Relaxed structures: P4/nmm AcOCl(001) on F-43m InP(100)

2 cells of AcOCl(001) on 2 of InP(100), with [1-10] along [001]; the film is strained by −1.8% and −1.8% in the plane and +2.7% along its normal. The learned potential PET-MAD placed the film on the substrate, for up to three pairs of terminations. DFT then relaxed up to 6 Å on each side of the interface, with the rest of the substrate held and the rest of the film rigid, and the same atoms of each slab alone.

The interface (12 Ac, 12 Cl, 16 In, 12 O and 16 P atoms), relaxed in r2SCAN+rVV10:
68
Lattice="4.162 4.162 0 -4.162 4.162 0 0 0 57.6" pbc="T T F"
In -0.001 0.005 7.296
P 0.001 2.387 7.503
P 0.001 5.946 7.501
In -2.08 6.242 9.056
In 2.078 6.242 9.057
P -2.088 4.161 10.544
P 2.088 4.16 10.545
In 0 0 12.008
In 0 4.162 12.008
P 0 2.081 13.479
P 0 6.243 13.479
In -2.081 2.081 14.951
In 2.081 2.081 14.951
P -2.081 4.162 16.422
P 2.081 4.162 16.422
In 0 0 17.894
In 0 4.162 17.894
P 0 2.081 19.365
P 0 6.243 19.365
In -2.081 2.081 20.837
In 2.081 2.081 20.837
P -2.081 4.162 22.308
P 2.081 4.162 22.308
In 0 0 23.78
In 0 4.162 23.78
P 0.002 2.094 25.25
P 0.002 6.23 25.251
In -2.079 2.079 26.732
In -2.079 6.242 26.732
P -2.384 4.161 28.262
P 2.389 4.16 28.261
In 0.003 4.16 28.512
Cl 0.005 2.156 30.577
Cl 0.005 6.162 30.578
Ac -2.088 4.158 31.911
Ac 2.099 4.158 31.911
O -2.074 2.076 33.213
O -4.155 4.158 33.205
O 0.007 4.157 33.219
O -2.074 6.238 33.213
Ac 0.006 2.083 34.513
Ac 0.006 6.232 34.513
Cl -2.074 4.156 35.866
Cl 2.088 4.156 35.866
Cl 0.009 2.078 37.799
Cl 0.009 6.24 37.799
Ac -2.072 4.159 39.165
Ac 2.09 4.159 39.165
O -2.075 2.079 40.47
O -4.152 4.155 40.472
O 0.01 4.155 40.472
O -2.075 6.241 40.47
Ac 0.007 2.075 41.777
Ac 0.007 6.237 41.777
Cl -2.074 4.156 43.145
Cl 2.088 4.156 43.145
Cl 0.009 2.078 45.077
Cl 0.009 6.24 45.077
Ac -2.073 4.159 46.402
Ac 2.089 4.159 46.402
O -2.068 2.081 47.7
O -4.148 4.16 47.702
O 0.014 4.16 47.702
O -2.068 6.243 47.7
Ac 0.008 2.08 48.988
Ac 0.008 6.242 48.988
Cl -2.079 4.165 50.38
Cl 2.083 4.165 50.38

The strained slab of P4/nmm AcOCl(001) alone (12 Ac, 12 Cl and 12 O atoms), relaxed in r2SCAN+rVV10:
36
Lattice="4.162 4.162 0 -4.162 4.162 0 0 0 33.6" pbc="T T F"
Cl 0.009 2.068 6.812
Cl 0.009 6.23 6.812
Ac -2.072 4.15 8.23
Ac 2.09 4.15 8.23
O 0.009 4.149 9.534
O -2.072 6.23 9.533
O 2.09 6.23 9.533
O 0.01 8.311 9.533
Ac 0.009 2.069 10.835
Ac 0.009 6.231 10.835
Cl -2.071 4.149 12.194
Cl 2.091 4.149 12.194
Cl 0.011 2.07 14.127
Cl 0.011 6.233 14.127
Ac -2.07 4.152 15.494
Ac 2.092 4.152 15.494
O -2.073 2.072 16.798
O 0.012 4.147 16.8
O -2.073 6.234 16.798
O 0.012 8.309 16.8
Ac 0.009 2.067 18.106
Ac 0.009 6.23 18.106
Cl -2.071 4.149 19.473
Cl 2.091 4.149 19.473
Cl 0.011 2.07 21.406
Cl 0.011 6.233 21.406
Ac -2.071 4.152 22.73
Ac 2.091 4.152 22.73
O -2.066 2.074 24.029
O -4.145 4.152 24.03
O 0.017 4.152 24.03
O -2.066 6.236 24.029
Ac 0.011 2.073 25.317
Ac 0.011 6.235 25.317
Cl -2.077 4.158 26.708
Cl 2.085 4.158 26.708

The interface (12 Ac, 12 Cl, 16 In, 12 O and 16 P atoms), relaxed in r2SCAN+rVV10:
68
Lattice="4.162 4.162 0 -4.162 4.162 0 0 0 60.48" pbc="T T F"
P 0.004 6.188 7.39
In -1.606 6.25 9.213
In 1.603 6.253 9.223
P -2.086 4.17 10.624
P 2.081 4.167 10.621
In -0.003 0.025 12.12
In -0.002 4.137 12.115
P 0 2.081 13.584
P 0 6.243 13.584
In -2.081 2.081 15.055
In 2.081 2.081 15.055
P -2.081 4.162 16.527
P 2.081 4.162 16.527
In 0 0 17.998
In 0 4.162 17.998
P 0 2.081 19.47
P 0 6.243 19.47
In -2.081 2.081 20.941
In 2.081 2.081 20.941
P -2.081 4.162 22.413
P 2.081 4.162 22.413
In 0 0 23.884
In 0 4.162 23.884
P 0 2.081 25.356
P 0 6.243 25.356
In -2.075 6.243 26.794
In 2.063 6.243 26.876
P 2.174 4.105 28.325
P -1.988 4.219 28.325
In 0.128 0.41 29.769
In 0.127 3.751 29.768
P -0.895 2.081 31.232
Cl 1.658 4.141 33.348
Cl -2.505 4.179 33.349
Ac -0.416 2.078 34.731
Ac -0.414 6.24 34.773
O 1.668 2.078 36.057
O -0.415 4.162 36.059
O 3.746 4.157 36.059
O 1.663 6.24 36.059
Ac -2.497 4.159 37.359
Ac 1.665 4.159 37.359
Cl -0.422 2.078 38.728
Cl -0.422 6.24 38.728
Cl -2.502 4.161 40.66
Cl 1.661 4.161 40.66
Ac -0.421 2.08 42.027
Ac -0.421 6.242 42.027
O 1.661 2.076 43.334
O -0.424 4.163 43.331
O 3.738 4.163 43.331
O 1.661 6.238 43.334
Ac -2.503 4.158 44.639
Ac 1.659 4.158 44.639
Cl -0.422 2.078 46.006
Cl -0.422 6.24 46.006
Cl -2.502 4.161 47.939
Cl 1.661 4.161 47.939
Ac -0.421 2.081 49.263
Ac -0.421 6.243 49.263
O 1.666 2.081 50.563
O -0.417 4.165 50.562
O 3.745 4.165 50.562
O 1.666 6.243 50.563
Ac -2.502 4.163 51.85
Ac 1.66 4.163 51.85
Cl -0.428 2.086 53.241
Cl -0.428 6.248 53.241
